Relaxed structures: Pmc21 AlGaN2(100) [wurtzite (11-20)] on Immm RbO(011)

2 cells of AlGaN2(100) on 3 of RbO(011), with [001] along [11-1]; the film is strained by +4.2% and −0.8% in the plane and −1.0% along its normal. The learned potential PET-MAD placed the film on the substrate, for up to three pairs of terminations. DFT then relaxed up to 6 Å on each side of the interface, with the rest of the substrate held and the rest of the film rigid, and the same atoms of each slab alone.

The interface (24 Al, 24 Ga, 48 N, 24 O and 24 Rb atoms), relaxed in r2SCAN+rVV10:
144
Lattice="2.07 4.6033 0 -10.3501 4.6033 0 0 0 50.4" pbc="T T F"
Rb -0.013 1.628 7.297
Rb -6.223 6.231 7.297
Rb -2.083 6.231 7.297
O -8.296 4.455 7.853
O -4.156 4.455 7.853
O -0.016 4.455 7.853
O -8.297 5.443 9.001
O -4.157 5.443 9.001
O -0.017 5.443 9.001
Rb -6.222 3.648 9.542
Rb -2.082 3.648 9.542
Rb -8.292 8.251 9.542
Rb -8.28 5.509 11.864
Rb -4.14 5.509 11.864
Rb 0 5.509 11.864
O -6.21 3.704 12.401
O -2.07 3.704 12.401
O -8.28 8.307 12.401
O 0 0.08 13.557
O -6.21 4.683 13.557
O -2.07 4.683 13.557
Rb -4.14 2.878 14.093
Rb 0 2.878 14.093
Rb -6.21 7.481 14.093
Rb 0 0.149 16.405
Rb -6.21 4.752 16.405
Rb -2.07 4.752 16.405
O -4.14 2.947 16.941
O 0 2.947 16.941
O -6.21 7.55 16.941
O -8.28 3.926 18.097
O -4.14 3.926 18.097
O 0 3.927 18.097
Rb -8.283 6.702 18.628
Rb -4.103 6.703 18.615
Rb -2.101 2.151 18.663
Rb -0.001 3.953 20.837
Rb -8.089 3.844 21.169
O -2.141 2.158 21.432
O -8.133 6.658 21.43
Rb -4.325 4.006 21.918
O -8.263 7.8 22.398
O -1.955 3.11 22.569
O -4.08 6.702 22.86
Rb 0.087 1.383 23.066
Rb -1.423 5.566 23.521
Rb -6.591 6.097 23.748
O -6.387 3.165 23.897
Ga -3.948 7.072 25.673
N -4.122 2.301 25.908
N 0.324 3.071 25.89
N -9.322 4.616 25.876
N -4.781 5.388 25.881
Ga -3.563 4.031 26.086
Ga 1.258 4.634 26.14
Ga -8.761 6.346 26.163
N -6.743 3.512 27.29
Al -5.907 5.208 27.327
Al -6.547 8.267 27.34
N -1.601 1.21 27.406
Al -0.803 2.922 27.38
N -2.154 4.227 27.4
Al -1.454 5.979 27.37
N -7.314 6.534 27.374
N -9.288 4.551 28.941
N -4.853 5.341 28.942
Ga -4.027 7.125 28.874
N -4.129 2.259 28.961
N 0.33 3.029 28.952
Ga -3.353 4.057 28.974
Ga 1.16 4.809 28.988
Ga -8.504 6.35 28.985
N -1.588 1.197 30.506
Al -0.76 2.902 30.504
N -6.751 3.489 30.477
N -2.152 4.212 30.502
Al -5.923 5.196 30.489
Al -1.436 5.967 30.499
N -7.322 6.516 30.504
Al -6.583 8.263 30.497
N -4.123 2.258 32.051
N 0.331 3.025 32.052
Ga -3.33 4.053 32.052
N -9.298 4.56 32.051
Ga 1.154 4.81 32.052
N -4.844 5.327 32.052
Ga -8.505 6.355 32.052
Ga -4.021 7.112 32.052
N -1.576 1.184 33.607
Al -0.755 2.896 33.607
N -6.751 3.486 33.607
N -2.15 4.214 33.608
Al -5.93 5.197 33.607
Al -1.421 5.963 33.607
N -7.325 6.516 33.608
Al -6.597 8.265 33.607
N -4.123 2.258 35.163
N 0.331 3.025 35.163
Ga -3.33 4.053 35.163
N -9.298 4.56 35.163
Ga 1.154 4.81 35.163
N -4.844 5.327 35.163
Ga -8.505 6.355 35.163
Ga -4.021 7.112 35.163
N -1.576 1.184 36.718
Al -0.755 2.896 36.719
N -6.751 3.486 36.718
N -2.15 4.214 36.719
Al -5.93 5.197 36.719
Al -1.421 5.963 36.719
N -7.325 6.516 36.719
Al -6.597 8.265 36.719
N -4.121 2.256 38.269
N 0.34 3.03 38.269
Ga -3.329 4.053 38.271
N -9.296 4.558 38.269
Ga 1.16 4.814 38.273
N -4.836 5.332 38.269
Ga -8.504 6.354 38.271
Ga -4.015 7.116 38.273
N -1.57 1.184 39.829
Al -0.756 2.902 39.802
N -6.745 3.486 39.829
N -2.163 4.212 39.827
Al -5.931 5.204 39.802
Al -1.416 5.959 39.802
N -7.338 6.513 39.827
Al -6.591 8.261 39.802
N -4.119 2.268 41.385
N 0.347 3.042 41.386
Ga -3.34 4.065 41.435
N -9.294 4.57 41.385
Ga 1.178 4.816 41.438
N -4.828 5.343 41.386
Ga -8.515 6.367 41.435
Ga -3.997 7.118 41.438
Al -0.969 2.894 42.698
Al -6.144 5.195 42.698
Al -1.282 5.797 42.697
Al -6.457 8.099 42.697
N -1.567 1.231 42.908
N -6.742 3.533 42.908
N -2.131 4.248 42.908
N -7.306 6.549 42.908

The strained slab of Pmc21 AlGaN2(100) [wurtzite (11-20)] alone (24 Al, 24 Ga and 48 N atoms), relaxed in r2SCAN+rVV10:
96
Lattice="2.07 4.6033 0 -10.3501 4.6033 0 0 0 30.24" pbc="T T F"
N -4.112 2.273 6.61
N 0.382 3.04 6.61
N -9.287 4.575 6.61
N -4.793 5.342 6.61
Ga -3.527 4 6.776
Ga 1.289 4.623 6.776
Ga -8.702 6.302 6.776
Ga -3.886 6.924 6.776
N -1.569 1.179 8.099
Al -0.753 2.885 8.068
N -6.745 3.481 8.098
N -2.135 4.191 8.098
Al -5.928 5.186 8.068
Al -1.397 5.932 8.069
N -7.31 6.493 8.098
Al -6.572 8.234 8.069
N -4.106 2.219 9.672
N 0.337 3.004 9.672
Ga -3.327 4.021 9.683
N -9.281 4.521 9.672
Ga 1.17 4.782 9.683
N -4.838 5.306 9.672
Ga -8.502 6.323 9.683
Ga -4.005 7.084 9.683
N -1.571 1.164 11.223
Al -0.745 2.871 11.219
N -6.746 3.466 11.223
N -2.142 4.183 11.222
Al -5.92 5.173 11.218
Al -1.412 5.933 11.22
N -7.316 6.485 11.222
Al -6.587 8.235 11.22
N -4.111 2.23 12.774
N 0.343 2.997 12.774
Ga -3.318 4.026 12.774
N -9.286 4.532 12.774
Ga 1.166 4.782 12.774
N -4.832 5.299 12.774
Ga -8.493 6.327 12.774
Ga -4.009 7.084 12.774
N -1.564 1.156 14.33
Al -0.743 2.868 14.33
N -6.739 3.458 14.33
N -2.138 4.186 14.33
Al -5.918 5.17 14.33
Al -1.409 5.936 14.33
N -7.313 6.488 14.33
Al -6.585 8.237 14.33
N -4.111 2.23 15.885
N 0.343 2.997 15.886
Ga -3.318 4.026 15.886
N -9.286 4.532 15.885
Ga 1.166 4.782 15.886
N -4.832 5.299 15.886
Ga -8.493 6.327 15.886
Ga -4.009 7.084 15.886
N -1.564 1.156 17.441
Al -0.743 2.868 17.441
N -6.739 3.458 17.441
N -2.138 4.186 17.441
Al -5.918 5.17 17.441
Al -1.409 5.936 17.441
N -7.313 6.488 17.441
Al -6.585 8.237 17.441
N -4.109 2.228 18.992
N 0.352 3.002 18.991
Ga -3.317 4.025 18.994
N -9.284 4.53 18.992
Ga 1.172 4.786 18.996
N -4.823 5.304 18.991
Ga -8.492 6.326 18.994
Ga -4.003 7.088 18.996
Al -0.744 2.874 20.525
Al -5.919 5.176 20.525
Al -1.404 5.931 20.525
Al -6.579 8.233 20.525
N -1.558 1.156 20.551
N -6.733 3.458 20.551
N -2.151 4.184 20.55
N -7.326 6.485 20.55
N -4.107 2.24 22.108
N 0.359 3.014 22.109
N -9.282 4.542 22.108
N -4.816 5.315 22.109
Ga -3.328 4.037 22.158
Ga 1.19 4.788 22.16
Ga -8.503 6.339 22.158
Ga -3.985 7.09 22.16
Al -0.957 2.866 23.421
Al -6.132 5.168 23.421
Al -1.27 5.769 23.42
Al -6.445 8.071 23.42
N -1.555 1.203 23.63
N -6.73 3.505 23.63
N -2.119 4.22 23.631
N -7.294 6.522 23.631

The interface (24 Al, 24 Ga, 48 N, 24 O and 24 Rb atoms), relaxed in r2SCAN+rVV10:
144
Lattice="2.07 4.6033 0 -10.3501 4.6033 0 0 0 50.4" pbc="T T F"
Rb -0.013 1.628 7.321
Rb -6.223 6.231 7.321
Rb -2.083 6.231 7.321
O -8.296 4.455 7.877
O -4.156 4.455 7.877
O -0.016 4.455 7.877
O -8.297 5.443 9.025
O -4.157 5.443 9.025
O -0.017 5.443 9.025
Rb -6.222 3.648 9.567
Rb -2.082 3.648 9.567
Rb -8.292 8.251 9.567
Rb -8.28 5.509 11.888
Rb -4.14 5.509 11.888
Rb 0 5.509 11.888
O -6.21 3.704 12.425
O -2.07 3.704 12.425
O -8.28 8.307 12.425
O 0 0.08 13.581
O -6.21 4.683 13.581
O -2.07 4.683 13.581
Rb -4.14 2.878 14.117
Rb 0 2.878 14.117
Rb -6.21 7.481 14.117
Rb 0 0.149 16.429
Rb -6.21 4.752 16.429
Rb -2.07 4.752 16.429
O -4.14 2.947 16.966
O 0 2.947 16.966
O -6.21 7.55 16.966
O -8.28 3.926 18.122
O -4.14 3.926 18.122
O 0 3.927 18.122
Rb -2.028 2.094 18.631
Rb -4.141 6.707 18.643
Rb -8.324 6.764 18.697
Rb -8.329 3.964 20.846
Rb -3.9 3.836 21.151
O -3.935 6.618 21.436
O -8.375 6.768 21.492
Rb -0.204 4.051 22.21
O -6.177 3.213 22.323
O -8.138 7.696 22.641
O -2.031 2.162 23.033
Rb -6.085 5.955 23.016
Rb -9.621 5.535 23.604
Rb -2.516 6.167 23.818
O -2.341 3.218 24.07
Al -1.902 2.501 25.703
N -0.046 2.413 25.875
N -5.264 4.751 25.859
N -0.601 5.448 25.883
N -5.858 7.763 25.873
Al 0.511 4.082 26.139
Al -7.034 4.671 26.183
Al -4.715 6.412 26.204
N -2.603 3.465 27.309
Ga -4.523 3.718 27.342
Ga -1.81 5.257 27.331
Ga 0.56 1.432 27.369
N 1.841 4.246 27.437
N -7.809 5.772 27.441
N -3.329 6.561 27.409
Ga -7.054 7.576 27.393
Al -1.994 2.571 28.904
N -0.078 2.404 28.969
Al 0.734 4.116 29.004
N -5.24 4.7 28.951
Al -7.159 4.868 29.014
N -0.663 5.423 28.957
Al -4.413 6.412 29.01
N -5.826 7.719 28.966
Ga 0.579 1.426 30.515
N -2.613 3.461 30.494
Ga -4.569 3.721 30.514
N 1.845 4.241 30.529
Ga -1.818 5.255 30.509
N -7.8 5.773 30.532
N -3.325 6.544 30.532
Ga -7.004 7.564 30.525
N -0.073 2.397 32.073
Al -1.989 2.573 32.073
Al 0.748 4.109 32.073
N -5.248 4.698 32.073
Al -7.164 4.875 32.073
N -0.648 5.427 32.073
Al -4.428 6.41 32.073
N -5.823 7.729 32.073
Ga 0.587 1.42 33.629
N -2.62 3.471 33.628
Ga -4.588 3.722 33.629
N 1.834 4.238 33.629
Ga -1.827 5.266 33.629
N -7.795 5.773 33.628
N -3.341 6.54 33.629
Ga -7.002 7.568 33.629
N -0.073 2.397 35.184
Al -1.989 2.573 35.184
Al 0.748 4.109 35.184
N -5.248 4.698 35.184
Al -7.164 4.875 35.184
N -0.648 5.427 35.184
Al -4.428 6.41 35.184
N -5.823 7.729 35.184
Ga 0.587 1.42 36.74
N -2.62 3.471 36.739
Ga -4.588 3.722 36.74
N 1.834 4.238 36.74
Ga -1.827 5.266 36.74
N -7.795 5.773 36.739
N -3.341 6.54 36.74
Ga -7.002 7.568 36.74
N -0.08 2.403 38.292
Al -1.991 2.569 38.29
Al 0.745 4.111 38.291
N -5.256 4.705 38.292
Al -7.166 4.871 38.29
N -0.652 5.423 38.292
Al -4.43 6.413 38.291
N -5.827 7.724 38.292
Ga 0.592 1.423 39.822
N -2.613 3.459 39.847
Ga -4.583 3.724 39.822
N 1.825 4.246 39.847
Ga -1.836 5.265 39.821
N -7.788 5.761 39.847
N -3.35 6.548 39.847
Ga -7.011 7.566 39.821
N -0.075 2.414 41.416
Al -1.972 2.565 41.44
Al 0.73 4.126 41.441
N -5.251 4.716 41.416
Al -7.146 4.867 41.44
N -0.652 5.431 41.417
Al -4.445 6.428 41.441
N -5.827 7.733 41.417
Ga -4.456 3.553 42.723
Ga -2.049 5.242 42.722
Ga -9.631 5.855 42.723
Ga -7.224 7.544 42.722
N -2.613 3.509 42.904
N 1.864 4.285 42.904
N -7.788 5.811 42.904
N -3.311 6.586 42.904

The strained slab of Pmc21 AlGaN2(100) [wurtzite (11-20)] alone (24 Al, 24 Ga and 48 N atoms), relaxed in r2SCAN+rVV10:
96
Lattice="2.07 4.6033 0 -10.3501 4.6033 0 0 0 30.24" pbc="T T F"
N -0.053 2.404 6.603
N -5.228 4.705 6.603
N -0.619 5.421 6.603
N -5.794 7.723 6.603
Al -1.841 2.37 6.808
Al 0.547 4.068 6.808
Al -7.016 4.672 6.808
Al -4.628 6.369 6.808
Ga 0.619 1.388 8.079
N -2.606 3.441 8.131
Ga -4.556 3.69 8.079
N 1.859 4.215 8.13
Ga -1.826 5.239 8.079
N -7.781 5.743 8.131
N -3.316 6.517 8.13
Ga -7 7.541 8.079
N -0.058 2.365 9.688
Al -1.973 2.534 9.711
Al 0.76 4.079 9.711
N -5.233 4.666 9.688
Al -7.149 4.836 9.711
N -0.646 5.389 9.689
Al -4.415 6.38 9.711
N -5.82 7.691 9.689
Ga 0.602 1.388 11.24
N -2.609 3.435 11.248
Ga -4.573 3.69 11.24
N 1.856 4.208 11.25
Ga -1.813 5.228 11.242
N -7.784 5.737 11.249
N -3.32 6.51 11.25
Ga -6.988 7.53 11.241
N -0.062 2.362 12.799
Al -1.977 2.539 12.799
Al 0.759 4.074 12.799
N -5.237 4.664 12.799
Al -7.152 4.84 12.799
N -0.636 5.393 12.799
Al -4.416 6.376 12.799
N -5.811 7.694 12.799
Ga 0.598 1.386 14.355
N -2.609 3.437 14.354
Ga -4.577 3.687 14.355
N 1.845 4.204 14.355
Ga -1.816 5.232 14.355
N -7.784 5.738 14.354
N -3.33 6.505 14.355
Ga -6.991 7.534 14.355
N -0.062 2.362 15.91
Al -1.977 2.539 15.91
Al 0.759 4.074 15.91
N -5.237 4.664 15.91
Al -7.152 4.84 15.91
N -0.636 5.393 15.91
Al -4.416 6.376 15.91
N -5.811 7.694 15.91
Ga 0.598 1.386 17.466
N -2.609 3.437 17.465
Ga -4.577 3.687 17.466
N 1.845 4.204 17.466
Ga -1.816 5.232 17.466
N -7.784 5.738 17.465
N -3.33 6.505 17.466
Ga -6.991 7.534 17.466
N -0.069 2.369 19.018
Al -1.979 2.535 19.015
Al 0.756 4.077 19.017
N -5.244 4.671 19.018
Al -7.154 4.837 19.015
N -0.641 5.388 19.018
Al -4.419 6.378 19.017
N -5.816 7.69 19.018
Ga 0.603 1.388 20.548
Ga -4.572 3.69 20.548
Ga -1.825 5.23 20.547
Ga -7 7.532 20.547
N -2.601 3.425 20.573
N 1.836 4.212 20.573
N -7.776 5.726 20.573
N -3.339 6.514 20.573
N -0.064 2.38 22.142
N -5.239 4.682 22.142
N -0.641 5.397 22.143
N -5.816 7.699 22.143
Al -1.96 2.531 22.166
Al 0.742 4.092 22.167
Al -7.135 4.832 22.166
Al -4.433 6.394 22.167
Ga -4.444 3.519 23.449
Ga -2.038 5.208 23.448
Ga -9.619 5.821 23.449
Ga -7.213 7.509 23.448
N -2.602 3.475 23.63
N 1.876 4.25 23.63
N -7.777 5.777 23.63
N -3.3 6.552 23.63
